Relaxed surfaces of Y7ScO12 (C2/c)

Miller indices refer to the conventional cell with roughly a = 14.9 Å, b = 10.6 Å, c = 10.6 Å, beta = 134.9°. A slab's termination, or an adsorbate's site, needn't be the most stable one. Unless it was free, the lattice is the bulk crystal's, which may come from another functional.

A (011) slab (144 O, 12 Sc and 84 Y atoms), relaxed in r2SCAN with the first 80 atoms held:
240
Lattice="14.8333 0 0 -7.4109 12.8905 0 0 0 32.6043" pbc="T T F"
O 5.8 1.04 13.749
O -0.052 11.004 13.731
O 9.08 0.917 13.754
O 3.78 11.115 13.887
O 7.104 4.232 14.022
O -3.452 10.54 13.991
O 12.827 0.839 14.105
O 4.035 4.287 14.099
O 5.729 7.374 14.232
O -2.078 7.776 14.161
O 7.18 10.715 14.239
O 9.476 7.732 14.275
Y 1.864 10.015 14.549
Y 9.014 3.09 14.593
Y 7.707 6.35 14.587
Y 5.308 9.558 14.576
Y -5.552 9.941 14.601
Y -3.415 12.763 14.61
Y 0.006 0.018 14.782
Sc 7.422 0.018 14.782
Sc -3.7 6.464 14.782
Y 3.717 6.464 14.782
Y 10.849 0.165 14.954
Y 5.57 2.912 15.015
Y 12.986 2.986 14.963
Y 2.126 3.369 14.987
Y -0.273 6.578 14.977
Y -1.58 9.838 14.971
O 0.254 2.212 15.325
O -2.042 5.196 15.289
O 1.705 5.553 15.332
O 9.512 5.151 15.403
O 3.399 8.641 15.465
O 0.329 8.696 15.542
O -5.393 12.088 15.458
O 10.886 2.388 15.573
O 3.653 1.813 15.677
O 7.486 1.923 15.833
O 1.634 11.888 15.814
O -1.646 12.011 15.81
O 7.365 6.713 16.771
O 9.086 9.516 16.794
O 5.806 9.639 16.79
O -3.636 6.824 16.928
O 3.965 6.249 17.032
O -2 9.439 17.146
O 7.11 12.831 17.062
O 4.041 12.887 17.14
O 5.339 3.486 17.201
O -1.688 3.083 17.272
O 2.059 3.441 17.316
O -0.236 6.424 17.279
Y 0.29 2.059 17.627
Y -2.108 5.268 17.617
Y 1.864 5.651 17.642
Y 9.281 5.724 17.589
Y -5.814 11.689 17.634
Y 4.001 8.472 17.65
Sc 3.717 2.173 17.822
Y 11.134 2.173 17.822
Y 0.011 8.618 17.822
Sc 7.428 8.618 17.822
Y 7.144 2.287 18.018
Y 5.837 5.547 18.011
Y -3.978 8.765 17.995
Y -1.841 11.586 18.003
Y 2.131 11.969 18.028
Y 5.575 11.512 18.055
O 5.375 0.905 18.329
O 2.095 0.86 18.444
O 9.122 1.263 18.372
O 0.259 10.812 18.366
O 10.816 4.35 18.505
O 2.023 7.798 18.499
O 7.746 4.405 18.583
O -3.942 10.987 18.613
O 3.659 10.413 18.717
O 9.05 7.597 18.855
O 5.771 7.72 18.851
O 7.492 10.523 18.873
O 7.423 6.675 7.744
O 5.747 9.585 7.777
O 9.081 9.582 7.758
O 3.875 6.319 8.011
O -3.621 6.674 8.017
O -1.684 3.101 8.113
O -0.156 6.384 8.114
O 7.2 12.883 8.097
O 11.399 0.019 8.19
O 2.063 3.385 8.223
O -1.957 9.45 8.167
O 5.263 3.419 8.303
Y 0.272 2.063 8.52
Y -2.04 5.26 8.523
Y 1.895 5.602 8.527
Sc 7.423 8.597 8.519
Y 9.248 5.813 8.584
Y 4.104 8.427 8.632
Y -5.902 11.599 8.6
Y 11.257 2.114 8.751
Y 5.799 5.546 8.766
Y -0.1 8.512 8.771
Y -3.974 8.736 8.762
Y 5.592 11.52 8.821
Sc 3.692 2.295 8.897
Y 7.048 2.332 8.996
Y -1.86 11.473 8.989
Y 2.218 11.989 9.049
O 5.378 0.805 9.138
O 9.049 1.305 9.136
O 0.33 10.814 9.136
O 2.152 0.85 9.348
O 10.8 4.257 9.371
O 1.982 7.841 9.372
O 7.742 4.378 9.495
O -3.951 10.997 9.532
O 3.648 10.392 9.661
O 9.073 7.584 9.782
O 5.757 7.673 9.772
O 7.481 10.551 9.797
O -0.054 2.395 10.672
O 1.682 5.221 10.694
O -1.618 5.334 10.695
O 11.366 1.918 10.929
O 3.806 2.499 10.921
O -0.327 8.532 10.963
O 5.405 5.125 11.077
O -3.373 8.589 11.081
O 7.132 2.115 11.176
O -1.664 11.615 11.174
O 2.05 12.074 11.23
O 5.321 12.067 11.15
Y 1.849 1.393 11.512
Y 11.4 4.168 11.541
Y 1.61 7.389 11.529
Y 0.328 10.627 11.548
Y 5.294 0.904 11.557
Y 9.252 1.39 11.556
Sc 0.012 4.311 11.746
Y 7.394 4.352 11.736
Y -3.732 10.712 11.741
Sc 3.779 10.752 11.743
Y 13.252 1.217 11.927
Y 3.446 4.484 11.925
Y 5.582 7.261 11.914
Y 9.547 7.675 11.937
Y 7.126 10.866 11.927
Y -1.872 7.205 11.976
O 7.678 6.499 12.298
O 5.366 9.48 12.26
O 9.115 9.848 12.308
O 3.405 0.031 12.43
O 9.426 3.479 12.411
O 2.076 9.45 12.367
O 0.324 0.101 12.509
O 3.46 6.687 12.538
O 11.073 6.092 12.634
O 1.619 3.295 12.765
O -1.656 3.407 12.753
O 0.069 6.216 12.779
O -0.052 2.421 19.825
O -1.602 5.341 19.839
O 1.673 5.229 19.852
O 3.778 2.545 19.97
O 11.391 1.95 20.067
O -0.307 8.535 20.096
O 5.424 5.157 20.193
O -3.388 8.605 20.174
O 5.364 12.077 20.238
O 7.173 2.137 20.306
O -1.675 11.679 20.297
O 2.074 12.047 20.344
Y 1.889 1.432 20.628
Y 5.304 0.962 20.667
Y 9.269 1.375 20.69
Y 11.404 4.153 20.68
Y 1.598 7.419 20.677
Y 0.313 10.661 20.677
Sc 0.006 4.325 20.859
Y 7.456 4.284 20.869
Y -3.662 10.815 20.863
Sc 3.661 10.775 20.861
Y 5.599 7.247 21.048
Y 9.557 7.732 21.047
Y 13.241 1.247 21.076
Y 3.451 4.469 21.063
Y -1.832 7.243 21.093
Y 7.111 10.9 21.056
O 7.719 6.521 21.428
O 5.39 9.453 21.375
O 9.103 9.912 21.431
O 3.39 0.048 21.523
O 9.446 3.511 21.527
O 2.118 9.46 21.454
O 0.344 0.105 21.641
O 11.044 6.137 21.683
O 3.484 6.718 21.675
O 1.635 3.302 21.91
O -1.665 3.416 21.91
O 0.071 6.242 21.932
O 9.093 0.963 22.832
O 5.778 1.053 22.823
O -0.041 10.977 22.808
O 3.791 11.135 22.943
O 7.108 4.259 23.11
O -3.443 10.53 23.072
O 12.869 0.796 23.232
O 4.05 4.38 23.233
O -2.135 7.787 23.257
O 5.802 7.332 23.468
O 9.473 7.832 23.467
O 7.11 10.713 23.468
Y 7.802 6.304 23.609
Y 5.222 9.538 23.555
Y -5.534 10.054 23.616
Sc 11.159 6.342 23.707
Y 0.117 0.125 23.833
Y 9.052 3.091 23.838
Y 1.847 10.007 23.783
Y -3.42 12.792 23.843
Y 3.594 6.523 23.853
Y 10.747 0.209 23.972
Y 5.602 2.824 24.02
Y -1.492 9.928 24.004
Sc 7.428 0.039 24.085
Y 12.955 3.034 24.078
Y 2.057 3.376 24.081
Y -0.255 6.574 24.084
O 9.588 5.218 24.301
O -2.046 5.251 24.381
O 3.451 8.618 24.415
O -5.436 12.077 24.438
O 0.173 2.252 24.49
O 1.701 5.536 24.492
O 0.24 8.645 24.507
O 3.638 1.963 24.588
O 10.975 2.318 24.594
O -1.641 11.946 24.847
O 1.692 11.942 24.827
O 7.428 1.961 24.861
